Relaxed surfaces of CuV2O6 (P-1)

Miller indices refer to the conventional cell with roughly a = 3.7 Å, b = 5.0 Å, c = 6.8 Å, alpha = 76.7°, beta = 85.4°, gamma = 74.0°. A slab's termination, or an adsorbate's site, needn't be the most stable one. Unless it was free, the lattice is the bulk crystal's, which may come from another functional.

A (101) slab with CH3 added as an adsorbate (1 C, 4 Cu, 3 H, 24 O and 8 V atoms, net moment 0.5 μB), relaxed in r2SCAN+U with the first 10 atoms held:
40
Lattice="4.9058 0 0 0.4302 7.3731 0 0 0 25.7443" pbc="T T F"
O 3.461 2.192 5.931
O 0.526 4.373 6.264
O 5.041 7.107 6.423
V 4.051 3.606 6.798
Cu 1.531 5.915 6.86
V 3.647 0.818 7.196
O 2.146 0.129 7.319
O 2.936 4.747 7.279
O 4.333 2.506 8.16
O 4.3 0.357 9.013
O 1.003 5.288 9.506
O 1.6 2.591 9.701
V 4.966 2.009 9.877
Cu 2.503 4.188 10.138
V 4.966 6.398 10.302
O 3.441 5.784 10.493
O 4.026 3.087 10.732
O 0.28 0.689 11.153
O 0.718 5.968 12.085
O 1.856 3.566 12.552
O 2.492 0.873 12.703
V 0.957 0.285 12.878
Cu 3.433 2.473 13.072
V 0.929 4.668 13.365
O 4.302 4.081 13.571
O 4.949 1.368 13.742
O 1.656 6.321 14.213
O 1.543 4.162 15.161
O 2.983 1.844 15.938
V 2.31 5.898 15.905
O 3.855 6.458 15.898
Cu 4.478 0.693 16.361
V 1.899 2.974 16.422
O 1.426 6.863 16.898
O 0.566 2.249 17.076
O 2.641 4.414 17.353
H 4.435 5.088 18.099
C 3.512 4.629 18.458
H 3.742 3.677 18.937
H 3.02 5.298 19.167

A (101) slab with CH3 added as an adsorbate (1 C, 4 Cu, 3 H, 24 O and 8 V atoms, net moment 1 μB), relaxed in r2SCAN+U with the first 10 atoms held:
40
Lattice="4.9058 0 0 0.4302 7.3731 0 0 0 25.7443" pbc="T T F"
O 3.461 2.192 5.931
O 0.526 4.373 6.264
O 5.041 7.107 6.423
V 4.051 3.606 6.798
Cu 1.531 5.915 6.86
V 3.647 0.818 7.196
O 2.146 0.129 7.319
O 2.936 4.747 7.279
O 4.333 2.506 8.16
O 4.3 0.357 9.013
O 1.017 5.295 9.518
O 1.592 2.608 9.706
V 4.96 2.016 9.878
Cu 2.503 4.197 10.14
V 4.975 6.401 10.317
O 3.449 5.785 10.502
O 4.013 3.1 10.715
O 0.282 0.698 11.139
O 0.728 5.994 12.096
O 1.849 3.577 12.614
O 2.483 0.899 12.699
V 0.944 0.315 12.882
Cu 3.383 2.498 13.154
V 0.911 4.686 13.42
O 4.27 4.113 13.567
O 4.925 1.436 13.679
O 1.595 6.4 14.225
O 1.489 4.295 15.175
O 2.921 1.849 15.733
V 2.198 5.94 15.947
O 3.753 6.513 15.918
Cu 4.303 0.735 16.361
V 1.768 2.892 16.391
O 1.275 6.947 16.871
O 0.338 2.242 17.028
O 2.484 4.489 17.273
H 4.291 4.99 18.129
C 3.3 4.64 18.426
H 3.397 3.675 18.926
H 2.843 5.365 19.103

A (101) slab with CH3 added as an adsorbate (1 C, 4 Cu, 3 H, 24 O and 8 V atoms, net moment 1 μB), relaxed in r2SCAN+U with the first 10 atoms held:
40
Lattice="4.9058 0 0 0.4302 7.3731 0 0 0 25.7443" pbc="T T F"
O 3.461 2.192 5.931
O 0.526 4.373 6.264
O 5.041 7.107 6.423
V 4.051 3.606 6.798
Cu 1.531 5.915 6.86
V 3.647 0.818 7.196
O 2.146 0.129 7.319
O 2.936 4.747 7.279
O 4.333 2.506 8.16
O 4.3 0.357 9.013
O 0.992 5.285 9.523
O 1.589 2.586 9.717
V 4.951 2.009 9.887
Cu 2.483 4.191 10.146
V 4.949 6.401 10.31
O 3.42 5.792 10.486
O 4.012 3.113 10.709
O 0.224 0.701 11.17
O 0.692 5.98 12.084
O 1.877 3.589 12.535
O 2.425 0.907 12.721
V 0.904 0.284 12.918
Cu 3.384 2.484 13.11
V 0.928 4.672 13.374
O 4.304 4.063 13.571
O 4.863 1.374 13.761
O 1.595 6.343 14.196
O 1.588 4.235 15.104
O 3.796 6.536 15.794
O 2.929 1.866 15.905
V 2.28 5.886 15.983
Cu 4.371 0.742 16.252
V 1.958 3.104 16.48
O 1.326 6.999 16.764
O 0.393 2.277 17.179
O 2.521 4.582 17.298
C 0.441 2.061 18.59
H 0.752 1.038 18.814
H 4.358 2.253 19.015
H 1.14 2.764 19.059

A (101) slab with CH3 added as an adsorbate (1 C, 4 Cu, 3 H, 24 O and 8 V atoms, net moment 1 μB), relaxed in r2SCAN+U with the first 10 atoms held:
40
Lattice="4.9058 0 0 0.4302 7.3731 0 0 0 25.7443" pbc="T T F"
O 3.461 2.192 5.931
O 0.526 4.373 6.264
O 5.041 7.107 6.423
V 4.051 3.606 6.798
Cu 1.531 5.915 6.86
V 3.647 0.818 7.196
O 2.146 0.129 7.319
O 2.936 4.747 7.279
O 4.333 2.506 8.16
O 4.3 0.357 9.013
O 0.999 5.29 9.52
O 1.585 2.583 9.719
V 4.948 2.007 9.894
Cu 2.482 4.192 10.145
V 4.952 6.406 10.304
O 3.428 5.79 10.487
O 4.008 3.113 10.711
O 0.213 0.7 11.179
O 0.705 5.978 12.078
O 1.841 3.588 12.487
O 2.382 0.887 12.785
V 0.854 0.273 12.959
Cu 3.337 2.491 13.095
V 0.901 4.667 13.35
O 4.272 4.078 13.549
O 4.81 1.402 13.731
O 1.454 6.336 14.273
O 1.646 4.093 15.025
O 3.792 6.445 15.906
O 2.923 1.805 16.001
V 2.316 5.726 15.959
Cu 4.392 0.696 16.361
V 1.83 2.993 16.432
O 0.428 2.251 16.971
O 1.287 6.872 17.033
O 2.36 4.342 17.37
C 1.616 7.042 18.411
H 2.213 0.034 18.501
H 0.517 0.405 18.858
H 1.524 6.082 18.917

A (101) slab with CH3 added as an adsorbate (1 C, 4 Cu, 3 H, 24 O and 8 V atoms, net moment 1 μB), relaxed in r2SCAN+U with the first 10 atoms held:
40
Lattice="4.9058 0 0 0.4302 7.3731 0 0 0 25.7443" pbc="T T F"
O 3.461 2.192 5.931
O 0.526 4.373 6.264
O 5.041 7.107 6.423
V 4.051 3.606 6.798
Cu 1.531 5.915 6.86
V 3.647 0.818 7.196
O 2.146 0.129 7.319
O 2.936 4.747 7.279
O 4.333 2.506 8.16
O 4.3 0.357 9.013
O 0.99 5.286 9.52
O 1.581 2.58 9.725
V 4.943 2.005 9.897
Cu 2.475 4.191 10.145
V 4.944 6.405 10.302
O 3.418 5.792 10.484
O 4.001 3.113 10.709
O 0.2 0.697 11.183
O 0.695 5.974 12.077
O 1.825 3.58 12.491
O 2.368 0.874 12.8
V 0.838 0.264 12.968
Cu 3.321 2.483 13.097
V 0.883 4.663 13.348
O 4.254 4.075 13.543
O 4.797 1.398 13.733
O 1.43 6.326 14.283
O 1.618 4.074 15.025
O 3.764 6.413 15.916
O 2.896 1.781 15.991
V 2.287 5.691 15.974
Cu 4.341 0.653 16.364
V 1.788 2.957 16.42
O 0.392 2.208 16.966
O 1.233 6.839 17.043
O 2.321 4.293 17.373
C 1.278 6.801 18.47
H 0.513 6.118 18.848
H 2.253 6.447 18.804
H 0.678 0.437 18.851

A (101) slab with CH3 added as an adsorbate (1 C, 4 Cu, 3 H, 24 O and 8 V atoms, net moment 1 μB), relaxed in r2SCAN+U with the first 10 atoms held:
40
Lattice="4.9058 0 0 0.4302 7.3731 0 0 0 25.7443" pbc="T T F"
O 3.461 2.192 5.931
O 0.526 4.373 6.264
O 5.041 7.107 6.423
V 4.051 3.606 6.798
Cu 1.531 5.915 6.86
V 3.647 0.818 7.196
O 2.146 0.129 7.319
O 2.936 4.747 7.279
O 4.333 2.506 8.16
O 4.3 0.357 9.013
O 0.996 5.289 9.52
O 1.584 2.584 9.719
V 4.948 2.006 9.895
Cu 2.48 4.192 10.147
V 4.95 6.406 10.303
O 3.425 5.791 10.489
O 4.006 3.111 10.711
O 0.213 0.698 11.178
O 0.705 5.978 12.078
O 1.835 3.586 12.491
O 2.38 0.882 12.791
V 0.851 0.271 12.962
Cu 3.332 2.49 13.097
V 0.895 4.669 13.351
O 4.265 4.081 13.544
O 4.809 1.406 13.724
O 1.441 6.337 14.283
O 1.631 4.09 15.027
O 3.775 6.44 15.911
O 2.936 1.807 15.985
V 2.302 5.718 15.969
Cu 4.389 0.679 16.368
V 1.83 2.98 16.424
O 0.441 2.223 16.979
O 1.256 6.835 17.054
O 2.362 4.321 17.369
C 1.585 7.029 18.43
H 1.923 0.427 18.526
H 1.945 6.086 18.84
H 0.694 7.348 18.973

A (101) slab with CH3 added as an adsorbate (1 C, 4 Cu, 3 H, 24 O and 8 V atoms, net moment 0.9 μB), relaxed in r2SCAN+U with the first 10 atoms held:
40
Lattice="4.9058 0 0 0.4302 7.3731 0 0 0 25.7443" pbc="T T F"
O 3.461 2.192 5.931
O 0.526 4.373 6.264
O 5.041 7.107 6.423
V 4.051 3.606 6.798
Cu 1.531 5.915 6.86
V 3.647 0.818 7.196
O 2.146 0.129 7.319
O 2.936 4.747 7.279
O 4.333 2.506 8.16
O 4.3 0.357 9.013
O 1.005 5.287 9.497
O 1.595 2.598 9.709
V 4.96 2.013 9.875
Cu 2.502 4.194 10.131
V 4.971 6.39 10.311
O 3.441 5.785 10.492
O 4.021 3.095 10.731
O 0.275 0.694 11.141
O 0.734 5.965 12.077
O 2.518 0.946 12.652
O 1.945 3.607 12.653
V 1.003 0.305 12.841
Cu 3.493 2.513 13.093
V 0.999 4.713 13.439
O 4.381 4.095 13.637
O 4.969 1.377 13.752
O 1.745 6.37 14.112
O 1.599 4.334 15.285
O 3.995 6.799 15.493
Cu 4.617 1.033 15.842
V 2.51 6.217 15.858
O 3.512 2.489 16.241
O 1.214 0.073 16.528
V 2.324 3.542 16.68
O 2.951 5.023 17.277
O 1.253 2.83 17.875
H 4.948 4.394 18.53
C 0.405 3.415 18.846
H 4.456 2.748 18.991
H 0.951 3.504 19.787

A (101) slab with CH3 added as an adsorbate (1 C, 4 Cu, 3 H, 24 O and 8 V atoms, net moment 1.1 μB), relaxed in r2SCAN+U with the first 10 atoms held:
40
Lattice="4.9058 0 0 0.4302 7.3731 0 0 0 25.7443" pbc="T T F"
O 3.461 2.192 5.931
O 0.526 4.373 6.264
O 5.041 7.107 6.423
V 4.051 3.606 6.798
Cu 1.531 5.915 6.86
V 3.647 0.818 7.196
O 2.146 0.129 7.319
O 2.936 4.747 7.279
O 4.333 2.506 8.16
O 4.3 0.357 9.013
O 1.004 5.286 9.493
O 1.596 2.595 9.708
V 4.961 2.012 9.874
Cu 2.504 4.192 10.125
V 4.972 6.389 10.308
O 3.442 5.784 10.486
O 4.021 3.094 10.731
O 0.279 0.692 11.143
O 0.73 5.962 12.075
O 2.519 0.935 12.667
O 1.934 3.598 12.658
V 0.998 0.303 12.845
Cu 3.486 2.505 13.108
V 0.987 4.709 13.434
O 4.368 4.094 13.638
O 4.972 1.373 13.76
O 1.735 6.36 14.114
O 1.579 4.327 15.287
O 3.975 6.809 15.482
Cu 4.629 1.019 15.873
V 2.505 6.202 15.854
O 3.504 2.474 16.183
O 1.191 0.034 16.549
V 2.328 3.526 16.659
O 2.976 4.994 17.261
O 1.273 2.798 17.862
H 5.047 4.377 18.615
H 4.437 2.734 18.912
C 0.43 3.352 18.852
H 0.945 3.324 19.815

A (101) slab with CH3 added as an adsorbate (1 C, 4 Cu, 3 H, 24 O and 8 V atoms, net moment 1 μB), relaxed in r2SCAN+U with the first 10 atoms held:
40
Lattice="4.9058 0 0 0.4302 7.3731 0 0 0 25.7443" pbc="T T F"
O 3.461 2.192 5.931
O 0.526 4.373 6.264
O 5.041 7.107 6.423
V 4.051 3.606 6.798
Cu 1.531 5.915 6.86
V 3.647 0.818 7.196
O 2.146 0.129 7.319
O 2.936 4.747 7.279
O 4.333 2.506 8.16
O 4.3 0.357 9.013
O 0.989 5.286 9.515
O 1.582 2.58 9.727
V 4.943 2.008 9.895
Cu 2.474 4.192 10.148
V 4.947 6.404 10.302
O 3.419 5.794 10.479
O 4.002 3.113 10.712
O 0.202 0.701 11.182
O 0.702 5.979 12.073
O 1.829 3.587 12.478
O 2.374 0.882 12.794
V 0.843 0.275 12.962
Cu 3.327 2.492 13.087
V 0.889 4.667 13.343
O 4.257 4.085 13.529
O 4.804 1.409 13.729
O 1.435 6.335 14.278
O 1.619 4.084 15.016
O 3.773 6.418 15.916
O 2.902 1.793 15.994
V 2.292 5.711 15.966
Cu 4.363 0.673 16.366
V 1.8 2.974 16.415
O 0.405 2.23 16.971
O 1.262 6.847 17.043
O 2.345 4.316 17.356
C 1.598 7.046 18.414
H 1.979 0.401 18.497
H 1.905 6.093 18.845
H 0.298 0.055 18.951

A (101) slab with CH3 added as an adsorbate (1 C, 4 Cu, 3 H, 24 O and 8 V atoms, net moment 1.2 μB), relaxed in r2SCAN+U with the first 10 atoms held:
40
Lattice="4.9058 0 0 0.4302 7.3731 0 0 0 25.7443" pbc="T T F"
O 3.461 2.192 5.931
O 0.526 4.373 6.264
O 5.041 7.107 6.423
V 4.051 3.606 6.798
Cu 1.531 5.915 6.86
V 3.647 0.818 7.196
O 2.146 0.129 7.319
O 2.936 4.747 7.279
O 4.333 2.506 8.16
O 4.3 0.357 9.013
O 0.991 5.279 9.49
O 1.601 2.589 9.713
V 4.963 2.013 9.872
Cu 2.501 4.188 10.13
V 4.966 6.386 10.304
O 3.433 5.786 10.474
O 4.031 3.094 10.736
O 0.282 0.691 11.144
O 0.715 5.96 12.072
O 1.925 3.593 12.615
O 2.523 0.921 12.669
V 1 0.299 12.837
Cu 3.491 2.496 13.086
V 0.987 4.697 13.408
O 4.37 4.08 13.627
O 0.082 1.359 13.769
O 1.762 6.336 14.103
O 1.596 4.291 15.259
O 4.014 6.75 15.495
V 2.522 6.17 15.83
Cu 4.635 0.963 15.914
O 3.465 2.39 16.192
O 1.238 0.021 16.53
V 2.32 3.491 16.635
O 2.977 4.95 17.243
O 1.224 2.789 17.821
H 5.044 4.413 18.548
C 0.432 3.4 18.824
H 4.439 2.795 18.962
H 0.996 3.417 19.759

A (101) slab (4 Cu, 24 O and 8 V atoms), relaxed in r2SCAN+U with the first 10 atoms held:
36
Lattice="4.9058 0 0 0.4302 7.3731 0 0 0 25.7443" pbc="T T F"
O 3.461 2.192 5.931
O 0.526 4.373 6.264
O 5.041 7.107 6.423
V 4.051 3.606 6.798
Cu 1.531 5.915 6.86
V 3.647 0.818 7.196
O 2.146 0.129 7.319
O 2.936 4.747 7.279
O 4.333 2.506 8.16
O 4.3 0.357 9.013
O 0.991 5.287 9.512
O 1.582 2.586 9.728
V 4.945 2.007 9.893
Cu 2.479 4.192 10.145
V 4.95 6.401 10.303
O 3.421 5.792 10.477
O 4.002 3.107 10.714
O 0.223 0.696 11.174
O 0.693 5.972 12.074
O 1.832 3.562 12.527
O 2.41 0.878 12.763
V 0.88 0.27 12.941
Cu 3.351 2.476 13.104
V 0.887 4.66 13.351
O 4.251 4.078 13.526
O 4.839 1.382 13.738
O 1.533 6.313 14.228
O 1.521 4.164 15.078
O 3.691 6.536 15.921
O 2.889 1.914 15.983
V 2.188 5.854 16.046
Cu 4.304 0.756 16.382
V 1.781 3.067 16.45
O 1.233 6.948 16.815
O 0.39 2.311 16.974
O 2.364 4.482 17.317
